Relaxed structures: amorphous SiO2/HfO2 with an oxide layer of 75% Sr and 25% P

Each slab has the added oxide between SiO2 below and HfO2 above. Learned potentials melted, quenched and relaxed it. DFT then relaxed only its middle, for up to 12 steps.

A slab (Hf24O107P2Si24Sr6), relaxed in r2SCAN:
163
Lattice="10.5 0 0 0 10.5 0 0 0 29" pbc="T T F"
O 10.209 9.089 5.102
O 7.659 10.104 5.092
O 9.969 1.146 5.189
O 5.818 1.536 5.207
O 5.078 9.391 5.167
O 4.571 6.675 5.283
O 2.568 8.235 5.302
O 1.618 2.688 5.452
Si 9.177 10.267 5.622
Si 6.171 0 5.668
O 4.926 4.071 5.654
O 2.42 5.132 5.693
O 7.561 3.459 5.841
Si 4.148 8.184 5.756
Si 1.2 8.951 5.816
O 1.77 10.483 5.828
Si 0.911 1.338 5.958
Si 6.017 2.934 6.046
Si 4.015 5.354 6.071
Si 1.333 4.062 6.287
O 10.188 4.301 6.294
Si 8.727 3.839 6.931
O 0.701 8.116 7.12
O 6.209 0.022 7.298
O 9.097 10.41 7.262
O 4.386 8.223 7.379
O 0.667 1.459 7.558
O 5.759 2.565 7.617
O 4.184 5.686 7.68
O 1.819 3.884 7.808
O 8.077 5.046 7.792
O 8.884 2.545 7.904
Si 9.695 1.157 8.148
Si 5.887 1.155 8.408
Si 4.749 7.035 8.439
O 6.361 6.863 8.649
Si 0.97 7.788 8.655
O 1.364 6.205 8.865
O 4.348 0.835 8.95
Si 7.036 5.417 9.006
Si 1.726 4.654 9.223
O 2.158 8.78 9.19
O 5.67 4.542 9.344
O 6.795 1.216 9.743
O 10.014 1.192 9.726
O 10.18 7.994 9.658
O 0.587 3.798 10.018
O 4.228 6.812 9.961
O 3.079 4.513 10.147
O 2.139 1.677 10.289
Si 4.525 5.206 10.342
Si 3.61 1.036 10.372
Si 0.575 2.203 10.527
O 7.74 5.343 10.476
Si 2.158 9.078 10.797
O 3.421 10.03 11.127
Si 10.496 8.312 11.248
O 0.738 9.839 11.219
Si 6.393 1.561 11.325
O 4.703 1.77 11.339
O 1.578 7.69 11.498
O 7.022 3.027 11.692
Si 6.946 4.652 11.783
O 5.333 5.113 11.758
O 0.067 2.271 12.013
O 9.385 8.205 12.336
O 6.7 0.43 12.389
O 7.697 5.222 13.065
Sr 10.082 4.27 13.248
Sr 10.3 0.287 13.334
Sr 7.271 7.697 13.378
Sr 4.527 0.057 13.552
O 4.819 8.15 13.605
O 2.322 1.045 13.882
O 1.238 5.432 14.553
O 0.191 2.449 14.777
Si 1.759 2.05 14.981
O 2.744 3.444 15.011
O 3.71 5.698 15.176
P 2.371 4.947 15.406
Hf 4.563 7.559 15.372
O 10.129 9.799 15.518
O 5.858 9.501 15.617
O 6.336 6.613 15.68
O 7.037 1.202 16.021
Sr 5.756 3.432 16.218
O 1.846 1.437 16.475
O 3.323 8.551 16.536
P 6.03 0.191 16.58
O 4.664 0.958 16.645
O 8.545 7.561 16.688
Sr 9.505 1.553 16.762
O 8.062 4.901 16.766
Si 7.443 6.413 16.837
O 2.078 4.99 16.904
Hf 10.083 8.722 17.053
Hf 3.062 1.443 18.042
O 6.414 10.188 17.979
O 4.2 3.244 18.072
O 0.937 7.524 18.107
O 6.808 6.35 18.348
O 9.912 10.23 18.29
O 6.705 3.068 18.375
Hf 2.886 8.28 18.428
O 3.925 6.492 18.457
O 1.82 2.949 18.707
O 2.178 10.194 18.661
O 9.368 2.827 18.827
Hf 8.081 4.422 18.809
Hf 3.007 4.702 18.776
O 4.421 1.131 19.642
O 9.71 5.161 19.748
O 4.482 8.582 19.658
Hf 5.504 2.905 19.931
Hf 5.522 6.672 19.935
Hf 0.376 3.238 20.006
Hf 0.225 6.846 20.043
Hf 0.528 9.979 19.963
Hf 5.881 10.083 19.978
O 9.664 8.404 20.148
O 4.476 4.743 20.177
O 1.664 4.963 20.359
O 1.764 8.29 20.443
O 6.832 1.337 20.523
O 1.053 1.351 20.523
O 6.963 4.793 20.453
O 6.785 8.296 20.492
O 0.413 3.093 22.107
O 5.664 3.095 22.111
O 0.419 6.596 22.109
O 5.667 6.594 22.11
O 0.416 10.098 22.109
O 5.667 10.097 22.111
O 2.942 3.095 22.308
O 8.193 3.094 22.306
O 2.946 6.593 22.307
O 8.195 6.594 22.304
O 2.945 10.095 22.307
O 8.194 10.095 22.313
Hf 1.831 1.343 22.592
Hf 7.082 1.344 22.596
Hf 1.832 4.844 22.593
Hf 7.081 4.844 22.593
Hf 1.833 8.344 22.593
Hf 7.083 8.344 22.595
Hf 4.417 3.094 23.698
Hf 9.668 3.093 23.694
Hf 4.419 6.593 23.697
Hf 9.668 6.593 23.694
Hf 4.419 10.094 23.696
Hf 9.671 10.093 23.697
O 0.467 1.345 24.066
O 3.273 1.345 24.119
O 5.715 1.346 24.069
O 8.525 1.346 24.122
O 0.464 4.844 24.064
O 3.272 4.845 24.122
O 5.714 4.843 24.067
O 8.523 4.844 24.117
O 0.466 8.345 24.065
O 3.275 8.345 24.119
O 5.716 8.342 24.067
O 8.524 8.341 24.121

A slab (Hf24O107P2Si24Sr6), relaxed in r2SCAN:
163
Lattice="10.5 0 0 0 10.5 0 0 0 30" pbc="T T F"
O 7.376 3.233 5.244
O 6.539 0.26 5.652
Si 7.037 1.801 6.029
O 9.09 5.178 6.145
O 6.461 5.6 6.198
Si 7.638 4.477 6.285
O 8.537 1.467 6.557
O 10.352 9.984 6.614
O 4.227 7.091 6.658
O 6.605 8.215 6.717
O 0.634 2.072 6.838
O 5.668 2.308 6.769
O 10.481 7.232 6.873
Si 6.073 9.755 6.869
Si 5.798 6.813 7.027
O 4.453 9.65 7.006
Si 9.944 0.983 7.144
O 2.06 8.692 7.139
O 3.15 3.108 7.234
O 0.946 4.693 7.246
Si 10.15 5.696 7.27
Si 0.469 8.68 7.39
Si 3.575 8.362 7.476
Si 1.544 3.213 7.575
O 7.687 3.846 7.783
Si 4.573 2.698 7.895
O 6.627 10.364 8.285
O 5.784 6.479 8.635
O 9.738 0.863 8.744
O 5.279 3.87 8.81
O 9.519 5.755 8.763
O 4.537 1.378 8.851
O 0.088 8.867 8.972
O 3.736 7.984 9.065
O 1.504 2.949 9.163
Si 6.876 3.673 9.168
Si 5.978 0.838 9.416
O 7.007 2.132 9.579
Si 5.007 7.278 9.799
Si 10.024 10.178 9.776
O 7.589 4.677 10.237
Si 8.821 5.756 10.211
O 6.07 8.32 10.387
Si 1.297 2.06 10.569
O 8.674 9.718 10.556
O 0.669 0.418 10.697
O 8.268 7.185 10.681
O 5.857 0.27 10.876
O 4.471 6.285 10.959
Si 7.545 8.609 10.979
O 0.069 2.874 11.28
O 9.977 5.392 11.304
O 2.571 2.046 11.464
O 2.031 6.185 11.982
Si 3.594 6.321 12.315
Sr 4.537 1.429 12.441
Si 0.452 6.115 12.442
O 7.321 8.807 12.594
Si 10.208 3.471 12.698
O 10.357 7.485 12.896
O 4.002 7.817 12.943
O 8.581 3.248 12.968
O 8.686 0.467 13.306
Sr 0.596 9.633 13.346
O 0.433 4.738 13.424
O 4.237 5.274 13.371
Si 7.384 10.017 13.723
O 3.154 10.017 13.845
Si 8.875 1.951 13.921
O 0.022 2.228 13.893
O 6.074 0.336 13.992
P 3.373 8.548 14.238
Sr 6.384 7.107 14.272
O 2.077 7.855 14.56
O 4.077 2.912 14.663
Si 4.223 4.496 14.878
O 7.875 9.162 15.018
O 4.453 8.376 15.323
O 8.197 2.006 15.357
O 5.64 5.061 15.533
Sr 1.462 3.289 15.779
O 3.009 5.081 15.764
Sr 4.46 0.637 15.895
O 8.393 4.575 16.189
Si 8.382 3.033 16.616
O 7.008 7.31 16.697
O 2.18 9.516 16.695
O 10.088 9.731 16.728
Hf 7.845 9.194 17.031
O 2.678 1.852 17.248
Hf 6.766 5.448 17.2
Sr 3.049 6.972 17.187
O 9.756 2.505 17.341
O 6.406 10.48 17.342
P 0.9 9.457 17.447
O 7.048 2.874 17.543
O 0.832 8.129 18.273
O 5.106 5.574 18.399
O 1.046 0.011 18.689
O 1.03 5.519 18.692
O 8.585 8.146 18.661
O 8.356 0.145 18.788
O 8.272 5.428 18.781
Hf 6.635 1.441 18.993
O 4.668 0.741 19.108
Hf 9.931 1.485 19.118
Hf 2.817 1.666 19.121
Hf 9.903 6.673 19.168
O 3.29 3.481 19.714
O 0.97 2.566 19.786
O 8.492 2.477 19.934
O 3.102 8.509 19.95
O 6.123 3.276 19.991
Hf 4.787 4.811 20.192
O 6.347 8.51 20.181
Hf 1.475 4.475 20.308
Hf 7.938 4.323 20.423
Hf 8.203 9.296 20.373
Hf 4.735 9.598 20.404
Hf 1.298 9.284 20.469
O 10.113 8.071 20.667
O 10.048 0.207 20.829
O 6.628 0.413 20.836
O 9.963 5.32 20.795
O 2.782 0.36 20.87
O 3.002 5.681 20.892
O 6.502 5.655 20.941
O 1.245 4.388 22.509
O 4.739 4.389 22.508
O 8.242 4.393 22.503
O 1.239 9.639 22.506
O 4.748 9.64 22.504
O 8.238 9.641 22.506
O 1.241 1.664 22.706
O 4.744 1.664 22.699
O 8.242 1.669 22.69
O 1.244 6.914 22.701
O 4.742 6.916 22.697
O 8.241 6.917 22.698
Hf 6.494 0.549 22.988
Hf 2.991 0.552 22.989
Hf 9.989 0.551 22.989
Hf 2.992 5.799 22.993
Hf 6.491 5.801 22.988
Hf 9.991 5.802 22.989
Hf 1.242 3.137 24.093
Hf 4.744 3.134 24.09
Hf 8.242 3.135 24.085
Hf 1.242 8.385 24.089
Hf 4.743 8.385 24.088
Hf 8.241 8.386 24.09
O 2.993 1.986 24.516
O 6.496 1.984 24.513
O 9.987 1.987 24.516
O 2.991 4.427 24.467
O 6.49 4.426 24.459
O 9.99 4.429 24.46
O 2.993 7.238 24.517
O 6.49 7.235 24.515
O 9.991 7.237 24.515
O 2.992 9.678 24.457
O 6.491 9.678 24.464
O 9.987 9.679 24.461

A slab (Hf24O107P2Si24Sr6), relaxed in r2SCAN:
163
Lattice="10.5 0 0 0 10.5 0 0 0 29" pbc="T T F"
O 6.931 1.698 5.003
O 6.355 4.455 5.232
O 7.755 9.486 5.227
O 8.863 3.273 5.352
O 6.727 7.056 5.502
Si 7.271 3.165 5.647
O 9.401 7.14 5.59
Si 6.895 0.259 5.804
O 0.881 2.665 5.84
O 5.298 10.439 5.807
O 4.234 6.1 5.917
Si 8.002 7.991 5.889
Si 5.842 5.8 6.048
O 1.516 6.285 6.056
O 3.029 1.208 6.425
O 3.01 3.944 6.447
Si 10.006 3.238 6.489
Si 2.876 5.554 6.641
Si 10.464 6.344 6.596
Si 2.219 2.569 6.759
O 10.113 4.796 6.935
Si 4.367 0.51 7.01
O 7.133 3.147 7.26
O 7.339 0.576 7.363
O 8.03 8.326 7.473
O 6.109 5.636 7.635
O 9.803 2.257 7.808
O 5.075 1.674 7.913
O 10.271 7.116 8.02
O 4.183 9.731 7.972
Si 6.678 1.872 8.13
O 2.779 5.827 8.24
O 1.797 2.549 8.339
Si 8.895 7.682 8.678
O 5.797 7.963 8.717
Si 0.365 2.121 9.022
Si 6.334 6.483 8.988
Si 4.594 8.878 9.25
O 7.907 6.571 9.367
O 0.201 0.598 9.575
O 6.93 2.31 9.657
Si 3.269 6.268 9.732
O 3.409 7.879 9.745
O 9.455 8.763 9.683
O 0.05 3.103 10.237
O 5.303 5.947 10.197
O 8.102 0.263 10.409
O 5.146 9.812 10.419
Si 9.597 10.194 10.353
O 2.643 5.473 10.886
Si 7.39 1.576 11.029
O 9.231 4.834 11.604
Si 9.844 3.36 11.688
O 6.105 1.165 11.93
O 8.518 2.368 11.872
O 10.054 9.963 11.88
Si 5.64 5.812 11.979
O 9.737 7.267 12.031
Si 5.169 10.329 11.951
O 7.188 6.285 12.242
O 3.595 0.074 12.331
O 5.215 4.374 12.403
Sr 2.857 3.915 12.564
Si 8.79 6.027 12.593
O 1.583 8.615 12.615
Si 10.463 8.577 12.603
O 4.711 6.981 12.65
O 0.415 3.145 12.842
O 5.809 9.273 12.985
Si 2.546 9.744 13.326
Si 4.988 8.109 13.82
O 9.836 8.625 14.088
O 1.748 0.332 14.164
O 9.03 5.742 14.156
O 3.569 8.851 14.26
Sr 10.398 1.89 14.81
O 2.642 4.918 14.88
O 5.656 7.539 15.135
O 5.694 0.514 15.514
P 9.802 8.943 15.602
Sr 7.132 5.805 15.743
O 9.233 10.375 15.654
Sr 3.392 0.798 15.899
Sr 0.438 6.03 15.934
O 1.84 2.855 16.042
P 2.909 4.015 16.063
O 0.722 8.631 16.092
O 8.329 2.514 16.2
O 4.34 3.447 16.169
O 8.785 7.982 16.215
Hf 7.345 0.728 16.344
O 2.567 4.693 17.41
Sr 4.968 8.451 17.488
O 10.189 4.371 17.816
O 7.154 9.784 17.771
O 2.872 9.916 17.791
O 6.746 4.308 17.881
O 6.658 1.751 18.029
O 6.946 6.995 17.976
O 2.91 7.199 17.955
O 10.272 1.84 18.081
O 10.265 7.052 18.132
O 3.233 2.072 18.185
Hf 8.519 3.14 18.222
O 10.123 9.61 18.176
Hf 5.073 3.076 18.283
Hf 1.359 3.109 18.387
Hf 8.516 8.344 18.448
Hf 1.414 8.551 18.357
O 4.733 4.663 19.375
Hf 6.649 5.778 19.519
O 4.956 9.958 19.531
Hf 6.699 0.407 19.643
Hf 3.214 0.494 19.561
Hf 10.167 0.493 19.642
Hf 10.2 5.711 19.608
Hf 3.166 6.031 19.55
O 1.492 4.643 19.711
O 8.453 4.623 19.7
O 8.445 1.898 19.94
O 1.478 9.896 19.901
O 1.419 1.921 20.047
O 5.054 1.977 20.028
O 4.948 7.06 20.015
O 8.399 9.8 19.976
O 8.455 7.106 20.069
O 1.442 7.215 20.068
O 3.2 0.765 21.707
O 6.702 0.766 21.706
O 10.198 0.76 21.704
O 3.194 6.014 21.704
O 6.7 6.017 21.701
O 10.203 6.01 21.702
O 3.2 3.291 21.895
O 6.699 3.292 21.892
O 10.2 3.286 21.898
O 3.2 8.541 21.896
O 6.699 8.543 21.893
O 10.201 8.537 21.895
Hf 1.45 2.172 22.187
Hf 4.949 2.175 22.187
Hf 8.448 2.173 22.188
Hf 1.449 7.421 22.188
Hf 4.948 7.426 22.185
Hf 8.449 7.424 22.183
Hf 3.199 4.758 23.286
Hf 6.7 4.759 23.283
Hf 10.2 4.758 23.287
Hf 3.2 10.008 23.288
Hf 6.701 10.009 23.287
Hf 10.2 10.006 23.287
O 1.447 0.798 23.659
O 4.95 0.8 23.658
O 8.45 0.8 23.662
O 1.451 3.607 23.713
O 4.95 3.609 23.713
O 8.447 3.61 23.713
O 1.447 6.048 23.663
O 4.948 6.05 23.654
O 8.449 6.051 23.654
O 1.45 8.857 23.715
O 4.951 8.858 23.714
O 8.449 8.858 23.71

A slab (Hf24O107P2Si24Sr6), relaxed in r2SCAN:
163
Lattice="10.5 0 0 0 10.5 0 0 0 30" pbc="T T F"
O 0.493 5.216 5.415
O 2.573 7.153 5.603
O 10.473 7.84 5.858
O 10.097 2.412 6.019
Si 1.056 6.641 6.041
O 5.292 7.533 6.123
O 3.752 9.564 6.155
O 7.954 8.522 6.268
Si 0.107 3.94 6.407
O 7.368 5.939 6.483
Si 3.743 7.962 6.455
O 5.491 1.182 6.622
Si 6.806 7.455 6.739
O 10.063 10.273 6.745
Si 9.496 8.738 6.811
O 2.925 1.389 6.894
Si 4.159 0.345 7.047
Si 9.605 1.288 7.127
O 1.523 3.655 7.111
O 8.011 1.134 7.155
O 6.892 3.44 7.276
O 9.396 4.462 7.345
Si 7.82 4.749 7.508
Si 6.64 1.864 7.553
O 1.114 6.364 7.633
Si 2.595 2.684 7.785
O 3.295 7.754 8.02
O 3.906 3.559 8.104
O 6.683 7.696 8.35
O 9.544 8.254 8.372
O 10.08 1.79 8.621
O 5.128 5.672 8.572
O 4.412 10.347 8.584
Si 2.109 6.927 8.765
O 7.615 5.301 9.027
O 6.284 1.548 9.118
O 2.072 2.208 9.221
Si 4.027 4.717 9.225
Si 6.416 6.373 9.235
O 2.685 5.59 9.382
O 1.327 7.958 9.739
Si 0.567 2.274 9.761
Si 5.324 0.356 9.876
Si 10.187 7.967 9.879
O 0.06 3.761 10.146
O 5.972 9.436 10.337
O 10.025 6.415 10.489
O 6.224 6.826 10.743
O 3.995 4.056 10.754
O 0.632 1.162 10.89
O 9.886 9.074 11.03
O 4.947 1.179 11.184
Sr 7.07 2.74 11.199
Si 0.1 5.026 11.171
Si 5.387 8.18 11.191
O 3.845 7.943 11.252
O 8.313 0.822 11.549
O 1.65 5.151 11.693
Si 2.857 4.072 11.997
Si 9.261 10.236 12.159
Si 1.36 1.097 12.335
O 2.152 2.614 12.401
O 9.735 4.574 12.433
Sr 1.9 8.155 12.52
O 2.476 0.043 12.719
O 5.998 8.477 12.704
O 7.159 4.375 12.821
O 0.006 0.455 13.088
O 8.556 9.259 13.237
O 3.674 4.559 13.298
Si 8.472 5.008 13.384
Sr 4.475 0.912 13.52
O 8.607 6.617 13.496
P 5.661 8.058 14.146
O 5.097 6.627 14.172
O 2.447 6.762 14.33
Si 8.593 8.024 14.304
Si 3.657 5.778 14.414
O 4.737 9.114 14.714
O 8.892 4.348 14.886
O 6.997 8.041 14.906
O 9.731 8.259 15.346
O 6.555 3.924 15.624
O 4.553 1.836 15.884
O 3.823 5.049 15.865
P 7.964 4.235 16.133
Sr 9.825 10.249 16.545
Hf 4.873 3.548 16.676
O 7.95 5.596 16.836
Sr 5.268 10.044 16.915
O 8.418 3.084 17.041
O 7.652 9.609 17.116
Sr 2.333 6.081 17.944
O 3.668 3.788 18.294
O 6.165 4.117 18.442
O 3.676 8.227 18.36
O 0.939 8.248 18.503
O 3.626 0.734 18.607
O 1.08 0.753 18.596
O 1.025 3.924 18.588
O 8.861 0.816 18.683
O 6.235 7.812 18.658
O 6.34 0.886 18.763
Hf 7.396 6.07 18.76
Hf 2.342 2.418 19.036
Hf 7.725 2.538 19.041
Hf 7.653 9.476 19.04
O 8.74 7.478 19.134
Hf 2.412 9.595 19.08
O 8.639 4.626 19.385
O 3.832 5.985 20.001
Hf 4.9 4.272 20.145
Hf 4.844 7.762 20.118
Hf 10.219 0.775 20.202
Hf 10.386 4.188 20.197
Hf 10.393 7.9 20.167
Hf 4.978 0.796 20.255
O 9.159 9.559 20.449
O 3.787 2.537 20.495
O 9.137 2.488 20.481
O 6.337 5.946 20.575
O 0.718 6.048 20.564
O 3.795 9.532 20.564
O 1.141 2.454 20.695
O 6.358 2.603 20.651
O 1.15 9.57 20.711
O 6.303 9.555 20.652
O 5.171 0.782 22.332
O 10.422 0.78 22.328
O 5.172 4.286 22.334
O 10.423 4.281 22.324
O 5.171 7.782 22.335
O 10.42 7.78 22.325
O 2.451 0.779 22.532
O 7.701 0.779 22.518
O 2.453 4.278 22.529
O 7.702 4.279 22.52
O 2.452 7.781 22.53
O 7.698 7.777 22.526
Hf 1.339 2.529 22.814
Hf 6.586 2.528 22.81
Hf 1.339 6.029 22.81
Hf 6.584 6.027 22.817
Hf 1.338 9.528 22.813
Hf 6.586 9.529 22.812
Hf 3.926 0.779 23.92
Hf 9.172 0.777 23.91
Hf 3.924 4.279 23.921
Hf 9.175 4.276 23.909
Hf 3.924 7.779 23.922
Hf 9.175 7.775 23.911
O 2.779 2.529 24.346
O 5.222 2.532 24.286
O 8.028 2.526 24.333
O 10.47 2.531 24.284
O 2.778 6.029 24.341
O 5.221 6.03 24.296
O 8.029 6.025 24.339
O 10.47 6.026 24.281
O 2.78 9.53 24.345
O 5.223 9.531 24.291
O 8.03 9.53 24.334
O 10.471 9.525 24.285

A slab (Hf24O107P2Si24Sr6), relaxed in r2SCAN:
163
Lattice="10.5 0 0 0 10.5 0 0 0 29" pbc="T T F"
O 1.396 0.926 5.021
O 4.021 1.155 5.063
O 2.792 8.955 5.068
O 6.609 2.054 5.217
O 0.823 3.657 5.327
Si 2.76 0.124 5.482
O 9.337 1.757 5.469
O 4.261 6.503 5.519
O 4.731 3.863 5.592
Si 0.438 2.083 5.712
Si 5.057 2.26 5.75
O 1.676 6.366 5.916
Si 2.963 7.455 5.899
O 9.622 5.495 6.128
Si 7.914 2.068 6.222
Si 0.707 5.04 6.265
Si 5.08 5.308 6.317
O 6.716 5.609 6.329
O 8.079 3.522 6.926
Si 8.201 5.135 6.898
O 0.109 9.455 6.877
O 2.84 0.066 7.101
O 0.707 1.94 7.294
O 7.493 1.018 7.413
O 5.08 1.998 7.362
O 3.342 8.028 7.376
O 5.368 9.921 7.676
O 1.086 4.467 7.778
O 4.499 5.243 7.846
Si 3.788 9.513 7.869
Si 6.01 0.874 8.091
Si 10.122 9.036 8.258
O 8.447 5.785 8.355
Si 0.792 3.009 8.496
O 8.477 8.47 8.53
O 0.124 7.515 8.901
Si 9.101 7.036 9.103
O 9.843 3.104 9.196
Si 4.599 5.047 9.462
O 3.58 9.476 9.475
O 10.346 10.115 9.529
O 5.909 1.016 9.695
O 7.313 3.196 9.709
O 1.827 2.968 9.76
O 4.746 3.439 9.823
Sr 6.251 8.206 9.78
O 3.092 5.333 10.009
O 5.694 5.913 10.227
Si 5.968 2.539 10.296
Si 8.78 2.981 10.376
O 8.553 6.885 10.642
Si 2.099 4.287 10.696
Si 9.628 0.002 10.893
O 8.854 1.411 10.914
Si 3.461 9.217 11.077
O 0.75 5.109 11.22
O 2.299 8.068 11.349
O 8.518 9.401 11.354
O 4.899 8.849 11.619
O 8.878 3.824 11.713
O 2.835 0.046 11.816
O 6.072 2.523 11.899
Si 8.766 7.889 11.929
O 0.181 0.185 12.145
O 2.48 3.929 12.284
O 10.304 7.802 12.394
Sr 7.027 5.158 12.549
Si 1.391 7.74 12.617
Si 1.195 4.853 12.81
Si 1.635 0.135 12.885
O 7.653 7.491 12.967
P 6.156 2.058 13.436
Sr 9.514 2.299 13.437
O 1.632 6.351 13.401
O 6.645 0.641 13.541
O 1.633 9.072 13.673
O 1.687 1.287 13.946
O 4.698 2.27 13.855
O 0.242 4.285 13.936
Sr 5.827 8.859 13.902
O 7.146 3.048 14.03
O 3.805 7.743 14.344
Si 2.807 8.694 15.066
Hf 3.408 1.652 15.29
O 7.709 5.656 15.269
O 3.453 10.155 15.308
Sr 0.245 6.053 15.763
P 7.503 6.769 16.248
O 6.141 7.539 16.205
O 8.732 7.737 16.234
O 1.823 8.124 16.205
O 2.104 2.721 16.252
O 4.864 1.947 16.599
Sr 9.032 2.82 17.828
O 7.565 6.347 17.779
O 0.337 4.397 17.883
O 6.916 3.783 18.145
O 3.701 4.268 18.098
O 0.234 6.899 18.067
O 3.603 6.913 18.061
O 3.804 9.384 18.072
Hf 1.922 3.108 18.177
Hf 5.339 7.988 18.197
O 7.182 9.068 18.2
O 0.079 9.37 18.153
Hf 5.157 2.836 18.321
Hf 1.927 8.129 18.336
Hf 9.014 7.992 18.41
O 0.624 1.682 18.641
O 3.303 1.835 19.027
O 8.683 1.07 19.291
O 5.691 1.155 19.366
Hf 10.498 0.155 19.644
Hf 7.216 5.165 19.608
Hf 0.181 5.475 19.641
Hf 3.68 5.544 19.645
O 5.583 6.544 19.575
Hf 3.835 0.08 19.67
Hf 7.184 10.396 19.709
O 8.891 6.572 19.842
O 1.918 6.724 19.889
O 1.956 9.578 19.996
O 8.974 4.066 20.067
O 1.904 4.15 20.086
O 5.391 9.188 20.124
O 5.369 4.071 20.167
O 8.941 9.204 20.169
O 0.18 5.216 21.776
O 3.683 5.214 21.777
O 7.178 5.216 21.777
O 0.176 10.465 21.776
O 3.685 10.465 21.778
O 7.175 10.466 21.779
O 0.18 2.685 21.965
O 3.682 2.684 21.967
O 7.184 2.685 21.969
O 0.176 7.936 21.98
O 3.679 7.936 21.977
O 7.174 7.934 21.978
Hf 1.931 3.799 22.254
Hf 5.432 3.802 22.254
Hf 8.931 3.8 22.256
Hf 1.927 9.047 22.261
Hf 8.924 9.048 22.263
Hf 5.427 9.052 22.266
Hf 0.178 1.212 23.36
Hf 3.68 1.213 23.361
Hf 7.18 1.214 23.363
Hf 0.176 6.459 23.366
Hf 3.678 6.46 23.366
Hf 7.174 6.46 23.367
O 1.927 5.16 23.732
O 5.429 5.162 23.736
O 8.928 5.162 23.734
O 1.928 10.413 23.733
O 5.428 10.417 23.742
O 8.925 10.414 23.735
O 1.929 2.355 23.779
O 5.43 2.36 23.78
O 8.932 2.358 23.785
O 1.927 7.603 23.788
O 5.425 7.606 23.795
O 8.924 7.604 23.79

A slab (Hf24O107P2Si24Sr6), relaxed in r2SCAN:
163
Lattice="10.5 0 0 0 10.5 0 0 0 29" pbc="T T F"
O 1.267 0.123 5.103
O 0.49 7.967 5.207
O 6.557 0.323 5.297
O 2.345 2.781 5.274
O 9.202 10.196 5.343
O 3.813 0.568 5.415
O 9.549 5.747 5.595
Si 2.338 1.19 5.732
O 5.148 8.707 5.704
Si 0.176 9.542 5.675
O 1.743 5.409 5.76
O 7.135 4.186 5.921
O 4.388 4.452 5.988
Si 0.481 6.482 5.993
O 7.004 6.656 6.016
Si 5.132 10.328 5.96
Si 2.765 4.144 6.13
Si 7.849 10.387 6.228
Si 8.097 5.47 6.296
Si 6.256 7.944 6.635
Si 5.749 4.013 6.811
O 7.51 8.94 6.899
O 1.971 1.234 7.316
O 0.181 9.492 7.289
O 5.652 2.505 7.365
O 7.8 0.941 7.489
O 5.297 0.058 7.586
O 0.517 6.892 7.567
O 2.685 3.723 7.7
O 8.501 5.274 7.872
O 5.387 7.601 7.965
Si 6.307 1.23 8.137
O 5.978 4.854 8.202
Si 2.272 2.344 8.445
Si 0.326 8.301 8.357
Si 5.271 6.214 8.891
O 9.496 8.538 9.21
O 0.97 2.772 9.318
Si 8.082 5.342 9.437
O 3.784 6.223 9.421
O 1.62 7.991 9.356
O 3.501 1.967 9.458
O 6.092 1.389 9.72
O 8.02 3.772 9.764
O 1.479 5.287 10.124
O 6.43 5.858 10.17
Si 2.33 6.719 10.179
O 8.946 6.357 10.331
Si 4.762 2.011 10.466
Si 0.951 3.833 10.581
Si 8.964 8.021 10.663
O 5.151 3.523 10.964
O 7.539 8.506 11.089
Si 8.551 3.249 11.239
O 10.01 3.957 11.298
O 8.448 1.738 11.518
Si 6.065 4.752 11.548
O 2.651 7.14 11.644
O 4.555 0.948 11.689
O 1.8 3.042 11.719
O 10.136 8.524 11.725
O 7.505 4.215 12.143
O 0.887 0.461 12.154
Sr 7.164 10.49 12.263
O 5.52 5.628 12.715
Si 1.423 1.876 12.786
Si 10.445 9.738 12.788
Si 4.119 0.814 13.281
Sr 4.05 7.297 13.425
O 2.893 1.801 13.528
O 3.496 9.829 13.642
O 9.126 10.161 13.573
O 0.456 2.26 14.002
O 0.886 9.136 14.014
O 5.484 1.104 14.064
Sr 7.222 5.418 14.528
Si 2.308 9.445 14.774
O 6.002 8.219 14.923
O 3.391 5.4 14.96
O 5.272 3.64 15.142
O 7.926 3.124 15.339
O 2.643 8.006 15.384
Hf 6.472 1.976 15.703
P 4.018 4.293 15.747
Sr 0.721 6.189 15.692
O 8.831 6.97 15.725
O 2.066 0.229 15.769
Hf 0.947 2.272 15.916
O 7.02 10.38 15.894
Sr 9.483 9.764 15.968
O 2.973 3.179 16.077
O 10.462 3.97 16.12
P 6.009 9.197 16.074
O 4.64 9.795 16.398
O 9.886 1.601 16.957
O 4.467 4.766 17.167
Hf 8.867 3.532 17.334
O 6.569 8.403 17.357
O 7.108 2.204 17.603
O 7.269 5.083 17.551
Hf 8.335 6.925 17.625
Sr 3.271 7.143 17.694
O 1.651 9.021 17.723
Hf 3.053 0 17.806
O 1.849 1.805 17.862
O 1.989 5.033 17.873
O 9.766 5.595 18.022
O 4.441 1.588 18.095
O 9.551 8.363 18.133
Hf 3.221 3.37 18.301
O 4.202 9.284 18.886
O 9.929 3.332 19.092
Hf 6.081 1.877 19.327
Hf 0.683 5.118 19.34
Hf 6.098 5.176 19.297
O 4.91 6.758 19.297
Hf 0.446 1.614 19.406
Hf 5.916 8.602 19.41
Hf 0.538 8.911 19.352
O 4.761 3.636 19.539
O 9.871 0.054 19.565
O 7.391 6.958 19.704
O 1.985 0.069 19.782
O 1.46 6.998 19.753
O 6.768 10.492 19.762
O 1.927 3.444 19.887
O 7.261 3.481 19.885
O 0.753 1.732 21.481
O 6 1.738 21.486
O 0.745 5.236 21.485
O 5.997 5.232 21.471
O 0.747 8.727 21.487
O 6 8.728 21.48
O 3.278 1.73 21.68
O 8.526 1.735 21.674
O 3.271 5.232 21.673
O 8.524 5.235 21.684
O 3.275 8.73 21.674
O 8.525 8.736 21.687
Hf 2.161 3.481 21.964
Hf 7.41 3.485 21.965
Hf 2.157 6.982 21.968
Hf 7.412 6.984 21.965
Hf 2.162 10.481 21.966
Hf 7.413 10.485 21.97
Hf 4.746 1.732 23.069
Hf 9.997 1.734 23.064
Hf 4.747 5.231 23.056
Hf 9.995 5.233 23.072
Hf 4.746 8.729 23.062
Hf 9.998 8.733 23.074
O 0.79 3.485 23.436
O 6.04 3.488 23.437
O 0.789 6.984 23.446
O 6.039 6.978 23.433
O 0.791 10.483 23.437
O 6.039 10.481 23.438
O 3.599 3.483 23.49
O 8.848 3.482 23.494
O 3.599 6.981 23.489
O 8.847 6.984 23.499
O 3.599 10.48 23.493
O 8.851 10.49 23.498
